Relaxed structures from a DFT study of gaseous SnCl2Br2; name: dibromodichlorotin

They can include metastable forms and fragments. An ion may have rearranged or come apart. Learned potentials proposed many of the starting structures.

The neutral form of SnCl2Br2 (2 Br, 2 Cl and 1 Sn atoms, singlet), relaxed in ωB97X-D3(BJ):
5
pbc="F F F"
Sn 0.003 -0.009 -0.012
Cl 0.549 -2.221 0.088
Cl 0.105 0.657 -2.191
Br 1.585 1.271 1.291
Br -2.242 0.303 0.823

The cation of SnCl2Br2 (2 Br, 2 Cl and 1 Sn atoms, charge +1, doublet), relaxed in ωB97X-D3(BJ):
5
pbc="F F F"
Sn -0.107 0.331 -0.063
Cl -2.185 0.725 -0.772
Cl 1.284 2.048 0.249
Br 0.969 -1.663 -1.094
Br 0.038 -1.441 1.68

The anion of SnCl2Br2 (2 Br, 2 Cl and 1 Sn atoms, charge -1, doublet), relaxed in ωB97X-D3(BJ):
5
pbc="F F F"
Sn -0.072 0.165 0.245
Cl 0.542 -2.134 0.057
Cl 0.046 0.804 -2.051
Br 2.176 1.205 1.177
Br -2.692 -0.04 0.572
